Relaxed surfaces of CsRb2Sb2Cl9 (P-3m1)

Miller indices refer to the conventional cell with roughly a = 7.7 Å, c = 9.4 Å. A slab's termination, or an adsorbate's site, needn't be the most stable one. Unless it was free, the lattice is the bulk crystal's, which may come from another functional.

A (11-21) slab (45 Cl, 5 Cs, 10 Rb and 10 Sb atoms), relaxed in r2SCAN+rVV10 with the first 16 atoms held:
70
Lattice="11.7583 0 0 4.7068 10.7751 0 0 0 35.8753" pbc="T T F"
Cl 7.057 0.771 16.217
Cl 3.532 6.159 16.217
Rb 11.757 5.129 16.788
Cl 8.188 10.426 16.753
Sb 10.398 9.37 17.271
Cl 8.341 4.145 17.36
Cl 4.786 9.513 17.444
Cs 4.707 3.08 17.938
Cl 12.939 8.468 17.938
Cl 9.334 7.422 18.432
Cl 1.073 2.016 18.515
Sb 3.722 7.566 18.604
Rb 9.415 1.032 19.088
Cl 5.933 6.51 19.123
Cl 5.882 0.002 19.659
Cl 2.356 5.389 19.659
Cl 12.606 9.442 8.472
Cl 6.689 7.582 9.311
Rb 9.51 9.124 9.36
Cl 5.926 1.423 9.894
Sb 8.231 0.361 10.226
Cl 2.523 0.264 10.652
Cl 15.237 10.131 11.089
Cs 6.747 4.651 11.19
Sb 6.106 8.959 11.508
Cl 3.331 3.423 11.725
Cl 11.853 9.68 11.826
Cl 8.283 8.077 12.343
Cl 8.664 2.046 12.451
Rb 11.995 2.214 12.565
Cl 4.785 6.917 12.841
Cl 12.735 5.639 13.448
Rb 4.52 0.549 13.536
Sb 3.273 4.76 13.841
Cl 5.967 10.148 13.85
Cl 9.321 5.097 14.168
Cl 5.814 3.779 14.514
Cs 14.237 9.277 14.514
Cl 2.351 2.811 15.129
Sb 8.409 3.015 15.141
Cl 10.519 8.23 15.054
Rb 6.99 7.279 15.64
Cl 10.646 1.998 15.692
Cl 10.519 4.23 20.179
Rb 7.059 9.811 20.158
Sb 12.747 3.222 20.702
Cl 15.436 8.73 20.824
Cl 7.113 3.233 20.862
Cl 3.591 2.388 21.34
Cs 11.764 7.745 21.467
Cl 11.732 1.212 21.829
Sb 6.088 1.357 22.089
Cl 7.35 7.043 22.25
Cl 8.335 0.339 22.474
Rb 4.313 5.683 22.668
Cl 9.107 9.875 23
Cl 12.767 4.552 23.099
Rb 9.475 3.35 23.556
Cl 6.061 2.706 24.192
Cl 10.008 6.456 24.278
Cl 5.619 9.248 24.314
Cl 13.853 7.666 24.398
Sb 7.844 7.904 24.439
Cs 2.386 1.597 24.546
Cl 6.561 5.994 25.434
Sb 12.681 5.653 25.694
Cl 3.19 4.697 25.871
Cl 11.675 3.319 26.316
Rb 4.139 7.754 26.8
Cl 13.016 6.681 27.94

A (01-12) slab (27 Cl, 3 Cs, 6 Rb and 6 Sb atoms), relaxed in r2SCAN+rVV10 with the first 16 atoms held:
42
Lattice="7.4348 0 0 0 15.7737 0 0 0 27.5352" pbc="T T F"
Cl 1.859 7.885 11.908
Cl 5.576 7.885 11.908
Rb 3.717 14.023 12.522
Cl 0 14.119 12.477
Sb 0 5.99 12.728
Cl 1.813 4.343 13.245
Cl 5.621 4.343 13.245
Cs 0 10.513 13.768
Cl 3.717 10.513 13.768
Cl 1.813 0.91 14.291
Cl 5.621 0.91 14.291
Sb 0 15.036 14.807
Rb 3.717 7.003 15.013
Cl 0 6.907 15.058
Cl 1.859 13.141 15.627
Cl 5.576 13.141 15.627
Cl 5.583 2.652 8.643
Cl 3.722 8.737 8.751
Sb 3.732 0.881 8.972
Rb 0.015 8.707 9.331
Cl 5.408 15.154 9.742
Cl 1.945 15.058 9.776
Cl 0.149 5.268 10.066
Cs 3.825 5.307 10.254
Cl 1.847 11.382 10.566
Cl 5.563 11.411 10.565
Cl 3.412 1.946 11.118
Sb 3.711 9.816 11.053
Rb 7.379 1.81 11.358
Rb 7.379 3.443 16.177
Cl 3.412 3.306 16.417
Sb 3.711 11.21 16.482
Cl 1.847 9.643 16.97
Cl 5.563 9.615 16.971
Cs 3.825 15.719 17.281
Cl 0.149 15.757 17.469
Cl 5.408 5.872 17.794
Cl 1.945 5.968 17.759
Rb 0.015 12.319 18.204
Sb 3.732 4.371 18.563
Cl 3.722 12.289 18.784
Cl 5.583 2.6 18.892

A (02-21) slab (36 Cl, 4 Cs, 8 Rb and 8 Sb atoms), relaxed in r2SCAN+rVV10 with the first 26 atoms held:
56
Lattice="7.4348 0 0 -3.7174 19.3231 0 0 0 29.5012" pbc="T T F"
Rb 3.717 17.884 12.224
Cl 1.813 8.143 12.279
Cl 5.621 8.143 12.279
Sb 0 9.787 12.809
Cl 0 2.145 13.233
Cs 3.717 2.145 13.233
Cl -1.859 11.807 13.233
Cl 1.859 11.807 13.233
Sb 3.717 13.827 13.657
Rb 0 5.73 14.242
Cl -1.904 15.471 14.187
Cl 1.904 15.471 14.187
Cl 3.717 5.835 14.261
Cl 0 9.19 15.241
Rb 3.717 9.295 15.259
Cl -1.904 18.878 15.314
Cl 1.904 18.878 15.314
Sb 0 1.198 15.844
Cl 1.859 3.218 16.268
Cl 5.576 3.218 16.268
Cs 0 12.88 16.268
Cl 3.717 12.88 16.268
Sb 3.717 5.238 16.693
Cl 1.904 6.882 17.222
Cl 5.531 6.882 17.222
Rb 3.717 16.465 17.278
Cl 0 4.094 8.299
Cl -1.787 16.597 9.645
Cl 1.787 16.597 9.645
Rb 0 6.972 9.766
Sb 0 18.341 9.76
Cl 0 10.337 10.059
Cl 1.87 0.911 10.415
Cl 5.565 0.911 10.415
Cs 3.717 10.714 10.501
Sb 0 3.038 10.561
Cl 3.717 14.224 11.178
Cl 1.755 4.651 11.364
Cl 5.68 4.651 11.364
Rb 0 14.52 11.53
Cl 0 17.965 12.17
Cl 0 16.383 17.331
Rb 3.717 0.505 17.971
Cl -1.962 10.375 18.138
Cl 1.962 10.375 18.138
Cl 0 0.801 18.323
Sb 3.717 11.987 18.94
Cs 0 4.311 19
Cl -1.848 14.114 19.086
Cl 1.848 14.114 19.086
Cl 3.717 4.688 19.442
Rb 3.717 8.053 19.735
Sb 0 16.007 19.741
Cl -1.787 17.751 19.856
Cl 1.787 17.751 19.856
Cl 3.717 10.931 21.202
